Relaxed structures: Sr2MgAlIn2

A uniaxial stress strained Sr2MgAlIn2 along [010]. Positive strain is tensile. Indices refer to the conventional cell of the ordered crystal (Cm). The atoms and the rest of the lattice relaxed, so that the only stress is the imposed one.

Sr2MgAlIn2 (Cm), relaxed in r2SCAN+D3(BJ) (our DFT code):
{"group": "Cm", "cell": {"a": 11.653, "b": 4.926, "c": 8.091, "beta": 132.99}, "sites": [["Al", "2a", 0.1144, 0.5, 0.4165], ["In", "2a", 0.2873, 0, 0.5941], ["In", "2a", 0.3001, 0, 0.0019], ["Mg", "2a", 0.122, 0.5, 0.7942], ["Sr", "2a", 0.0011, 0, 0.9983], ["Sr", "2a", 0.4081, 0.5, 0.4029]]}

Sr2MgAlIn2 (Cm), relaxed in MS-PBEl (VASP):
{"group": "Cm", "cell": {"a": 11.813, "b": 4.985, "c": 8.202, "beta": 132.86}, "sites": [["Al", "2a", 0.114, 0.5, 0.419], ["In", "2a", 0.287, 0, 0.5963], ["In", "2a", 0.301, 0, 0.0001], ["Mg", "2a", 0.1217, 0.5, 0.7918], ["Sr", "2a", 0.004, 0, 0.0013], ["Sr", "2a", 0.4053, 0.5, 0.3994]]}

Sr2MgAlIn2 (Cm), relaxed in HSEsol+SOC (our DFT code):
{"group": "Cm", "cell": {"a": 11.62, "b": 4.913, "c": 8.062, "beta": 132.98}, "sites": [["Al", "2a", 0.1147, 0.5, 0.4178], ["In", "2a", 0.2865, 0, 0.5949], ["In", "2a", 0.3009, 0, 0.0005], ["Mg", "2a", 0.1214, 0.5, 0.7942], ["Sr", "2a", 0.0018, 0, 0.9987], ["Sr", "2a", 0.4077, 0.5, 0.402]]}

Sr2MgAlIn2 (Cm), +0.75% uniaxial strain along [010], relaxed in r2SCAN (our DFT code):
{"group": "Cm", "cell": {"a": 11.725, "b": 4.99, "c": 8.147, "beta": 133.08}, "sites": [["Al", "2a", 0.1144, 0.5, 0.4169], ["In", "2a", 0.2873, 0, 0.5937], ["In", "2a", 0.2998, 0, 0.0015], ["Mg", "2a", 0.1223, 0.5, 0.7948], ["Sr", "2a", 0.4093, 0.5, 0.4038], ["Sr", "2a", 0.4999, 0.5, 0.9971]]}

Sr2MgAlIn2 (Cm), +0.75% uniaxial strain along [010], relaxed in PBEsol (our DFT code):
{"group": "Cm", "cell": {"a": 11.583, "b": 4.961, "c": 8.014, "beta": 133.04}, "sites": [["Al", "2a", 0.1158, 0.5, 0.4177], ["In", "2a", 0.2869, 0, 0.5922], ["In", "2a", 0.2998, 0, 0.001], ["Mg", "2a", 0.1212, 0.5, 0.7964], ["Sr", "2a", 0.4097, 0.5, 0.4043], ["Sr", "2a", 0.4995, 0.5, 0.9964]]}

Sr2MgAlIn2 (Cm), +0.75% uniaxial strain along [010], relaxed in r2SCAN+D3(BJ) (our DFT code):
{"group": "Cm", "cell": {"a": 11.641, "b": 4.963, "c": 8.081, "beta": 133.08}, "sites": [["Al", "2a", 0.1147, 0.5, 0.4167], ["In", "2a", 0.2875, 0, 0.5937], ["In", "2a", 0.2996, 0, 0.0013], ["Mg", "2a", 0.1219, 0.5, 0.7949], ["Sr", "2a", 0.0002, 0, 0.9974], ["Sr", "2a", 0.4091, 0.5, 0.4039]]}

Sr2MgAlIn2 (Cm), +0.75% uniaxial strain along [010], relaxed in MS-PBEl (VASP):
{"group": "Cm", "cell": {"a": 11.802, "b": 5.022, "c": 8.194, "beta": 132.99}, "sites": [["Al", "2a", 0.1142, 0.5, 0.4194], ["In", "2a", 0.2872, 0, 0.5958], ["In", "2a", 0.3005, 0, 0.9992], ["Mg", "2a", 0.1217, 0.5, 0.7926], ["Sr", "2a", 0.0031, 0, 0.0005], ["Sr", "2a", 0.4062, 0.5, 0.4004]]}

Sr2MgAlIn2 (Cm), +0.75% uniaxial strain along [010], relaxed in HSEsol+SOC (our DFT code):
{"group": "Cm", "cell": {"a": 11.608, "b": 4.95, "c": 8.05, "beta": 133.09}, "sites": [["Al", "2a", 0.115, 0.5, 0.418], ["In", "2a", 0.2866, 0, 0.5943], ["In", "2a", 0.3003, 0, 0.9998], ["Mg", "2a", 0.1215, 0.5, 0.7952], ["Sr", "2a", 0.0007, 0, 0.9975], ["Sr", "2a", 0.4088, 0.5, 0.4031]]}

Sr2MgAlIn2 (Cm), +1.5% uniaxial strain along [010], relaxed in r2SCAN (our DFT code):
{"group": "Cm", "cell": {"a": 11.714, "b": 5.027, "c": 8.137, "beta": 133.18}, "sites": [["Al", "2a", 0.1147, 0.5, 0.4172], ["In", "2a", 0.2875, 0, 0.5934], ["In", "2a", 0.2994, 0, 0.0009], ["Mg", "2a", 0.1222, 0.5, 0.7954], ["Sr", "2a", 0.4101, 0.5, 0.4048], ["Sr", "2a", 0.4991, 0.5, 0.9963]]}

Sr2MgAlIn2 (Cm), +1.5% uniaxial strain along [010], relaxed in PBEsol (our DFT code):
{"group": "Cm", "cell": {"a": 11.571, "b": 4.998, "c": 8.003, "beta": 133.12}, "sites": [["Al", "2a", 0.1161, 0.5, 0.4179], ["In", "2a", 0.2869, 0, 0.5917], ["In", "2a", 0.2994, 0, 0.0004], ["Mg", "2a", 0.1213, 0.5, 0.7972], ["Sr", "2a", 0.4106, 0.5, 0.4053], ["Sr", "2a", 0.4987, 0.5, 0.9954]]}

Sr2MgAlIn2 (Cm), +1.5% uniaxial strain along [010], relaxed in r2SCAN+D3(BJ) (our DFT code):
{"group": "Cm", "cell": {"a": 11.63, "b": 5.0, "c": 8.072, "beta": 133.17}, "sites": [["Al", "2a", 0.1149, 0.5, 0.417], ["In", "2a", 0.2876, 0, 0.5933], ["In", "2a", 0.2992, 0, 0.0007], ["Mg", "2a", 0.1219, 0.5, 0.7955], ["Sr", "2a", 0.4099, 0.5, 0.4048], ["Sr", "2a", 0.4994, 0.5, 0.9965]]}

Sr2MgAlIn2 (Cm), +1.5% uniaxial strain along [010], relaxed in MS-PBEl (VASP):
{"group": "Cm", "cell": {"a": 11.79, "b": 5.06, "c": 8.186, "beta": 133.1}, "sites": [["Al", "2a", 0.1145, 0.5, 0.4198], ["In", "2a", 0.2873, 0, 0.5953], ["In", "2a", 0.3001, 0, 0.9985], ["Mg", "2a", 0.1217, 0.5, 0.7932], ["Sr", "2a", 0.0024, 0, 0.9997], ["Sr", "2a", 0.407, 0.5, 0.4013]]}

Sr2MgAlIn2 (Cm), +1.5% uniaxial strain along [010], relaxed in HSEsol+SOC (our DFT code):
{"group": "Cm", "cell": {"a": 11.596, "b": 4.986, "c": 8.037, "beta": 133.19}, "sites": [["Al", "2a", 0.1154, 0.5, 0.4183], ["In", "2a", 0.2867, 0, 0.5937], ["In", "2a", 0.2998, 0, 0.9991], ["Mg", "2a", 0.1217, 0.5, 0.7962], ["Sr", "2a", 0.4099, 0.5, 0.4043], ["Sr", "2a", 0.4996, 0.5, 0.9963]]}

Sr2MgAlIn2 (Cm), +2.25% uniaxial strain along [010], relaxed in r2SCAN (our DFT code):
{"group": "Cm", "cell": {"a": 11.703, "b": 5.064, "c": 8.127, "beta": 133.26}, "sites": [["Al", "2a", 0.1149, 0.5, 0.4174], ["In", "2a", 0.2876, 0, 0.5931], ["In", "2a", 0.299, 0, 0.0003], ["Mg", "2a", 0.1221, 0.5, 0.796], ["Sr", "2a", 0.4109, 0.5, 0.4057], ["Sr", "2a", 0.4984, 0.5, 0.9955]]}

Sr2MgAlIn2 (Cm), +2.25% uniaxial strain along [010], relaxed in PBEsol (our DFT code):
{"group": "Cm", "cell": {"a": 11.558, "b": 5.035, "c": 7.991, "beta": 133.18}, "sites": [["Al", "2a", 0.1164, 0.5, 0.4181], ["In", "2a", 0.2869, 0, 0.5914], ["In", "2a", 0.299, 0, 0.9999], ["Mg", "2a", 0.1214, 0.5, 0.7978], ["Sr", "2a", 0.4113, 0.5, 0.4062], ["Sr", "2a", 0.4979, 0.5, 0.9946]]}

Sr2MgAlIn2 (Cm), +2.25% uniaxial strain along [010], relaxed in r2SCAN+D3(BJ) (our DFT code):
{"group": "Cm", "cell": {"a": 11.619, "b": 5.037, "c": 8.062, "beta": 133.25}, "sites": [["Al", "2a", 0.1152, 0.5, 0.4173], ["In", "2a", 0.2877, 0, 0.5929], ["In", "2a", 0.2988, 0, 0.0001], ["Mg", "2a", 0.1219, 0.5, 0.7961], ["Sr", "2a", 0.4107, 0.5, 0.4058], ["Sr", "2a", 0.4987, 0.5, 0.9957]]}

Sr2MgAlIn2 (Cm), +2.25% uniaxial strain along [010], relaxed in MS-PBEl (VASP):
{"group": "Cm", "cell": {"a": 11.771, "b": 5.097, "c": 8.173, "beta": 133.15}, "sites": [["Al", "2a", 0.1148, 0.5, 0.42], ["In", "2a", 0.2873, 0, 0.5948], ["In", "2a", 0.2997, 0, 0.9981], ["Mg", "2a", 0.1217, 0.5, 0.7937], ["Sr", "2a", 0.0016, 0, 0.9989], ["Sr", "2a", 0.4078, 0.5, 0.4023]]}

Sr2MgAlIn2 (Cm), +2.25% uniaxial strain along [010], relaxed in HSE06 (our DFT code):
{"group": "Cm", "cell": {"a": 11.717, "b": 5.071, "c": 8.128, "beta": 133.21}, "sites": [["Al", "2a", 0.1153, 0.5, 0.4193], ["In", "2a", 0.2871, 0, 0.5935], ["In", "2a", 0.2995, 0, 0.9992], ["Mg", "2a", 0.1221, 0.5, 0.7958], ["Sr", "2a", 0.4097, 0.5, 0.4041], ["Sr", "2a", 0.4992, 0.5, 0.9961]]}

Sr2MgAlIn2 (Cm), +2.25% uniaxial strain along [010], relaxed in HSEsol+SOC (our DFT code):
{"group": "Cm", "cell": {"a": 11.585, "b": 5.023, "c": 8.023, "beta": 133.26}, "sites": [["Al", "2a", 0.1157, 0.5, 0.4184], ["In", "2a", 0.2867, 0, 0.5931], ["In", "2a", 0.2993, 0, 0.9986], ["Mg", "2a", 0.1219, 0.5, 0.7972], ["Sr", "2a", 0.4109, 0.5, 0.4055], ["Sr", "2a", 0.4985, 0.5, 0.9951]]}

Sr2MgAlIn2 (Cm), +2.25% uniaxial strain along [010], other dimensions held, relaxed in r2SCAN (our DFT code):
{"group": "Cm", "cell": {"a": 11.737, "b": 5.064, "c": 8.156, "beta": 132.98}, "sites": [["Al", "2a", 0.1145, 0.5, 0.417], ["In", "2a", 0.2873, 0, 0.5932], ["In", "2a", 0.2995, 0, 0.001], ["Mg", "2a", 0.1225, 0.5, 0.7957], ["Sr", "2a", 0.4106, 0.5, 0.4051], ["Sr", "2a", 0.4986, 0.5, 0.9958]]}

Sr2MgAlIn2 (Cm), +2.25% uniaxial strain along [010], other dimensions held, relaxed in PBEsol (our DFT code):
{"group": "Cm", "cell": {"a": 11.596, "b": 5.035, "c": 8.027, "beta": 132.95}, "sites": [["Al", "2a", 0.116, 0.5, 0.4178], ["In", "2a", 0.2867, 0, 0.5915], ["In", "2a", 0.2995, 0, 0.0006], ["Mg", "2a", 0.1216, 0.5, 0.7974], ["Sr", "2a", 0.411, 0.5, 0.4056], ["Sr", "2a", 0.4982, 0.5, 0.995]]}

Sr2MgAlIn2 (Cm), +2.25% uniaxial strain along [010], other dimensions held, relaxed in r2SCAN+D3(BJ) (our DFT code):
{"group": "Cm", "cell": {"a": 11.653, "b": 5.037, "c": 8.091, "beta": 132.99}, "sites": [["Al", "2a", 0.1148, 0.5, 0.4168], ["In", "2a", 0.2874, 0, 0.593], ["In", "2a", 0.2993, 0, 0.0008], ["Mg", "2a", 0.1222, 0.5, 0.7959], ["Sr", "2a", 0.4104, 0.5, 0.4052], ["Sr", "2a", 0.4989, 0.5, 0.9961]]}

Sr2MgAlIn2 (Cm), +2.25% uniaxial strain along [010], other dimensions held, relaxed in MS-PBEl (VASP):
{"group": "Cm", "cell": {"a": 11.812, "b": 5.097, "c": 8.203, "beta": 132.86}, "sites": [["Al", "2a", 0.1143, 0.5, 0.4196], ["In", "2a", 0.287, 0, 0.595], ["In", "2a", 0.3002, 0, 0.9986], ["Mg", "2a", 0.1221, 0.5, 0.7935], ["Sr", "2a", 0.002, 0, 0.9995], ["Sr", "2a", 0.4074, 0.5, 0.4017]]}

Sr2MgAlIn2 (Cm), +2.25% uniaxial strain along [010], other dimensions held, relaxed in HSEsol+SOC (our DFT code):
{"group": "Cm", "cell": {"a": 11.621, "b": 5.023, "c": 8.063, "beta": 132.98}, "sites": [["Al", "2a", 0.1152, 0.5, 0.4182], ["In", "2a", 0.2865, 0, 0.5935], ["In", "2a", 0.2999, 0, 0.9993], ["Mg", "2a", 0.122, 0.5, 0.7965], ["Sr", "2a", 0.4103, 0.5, 0.4045], ["Sr", "2a", 0.4991, 0.5, 0.9959]]}
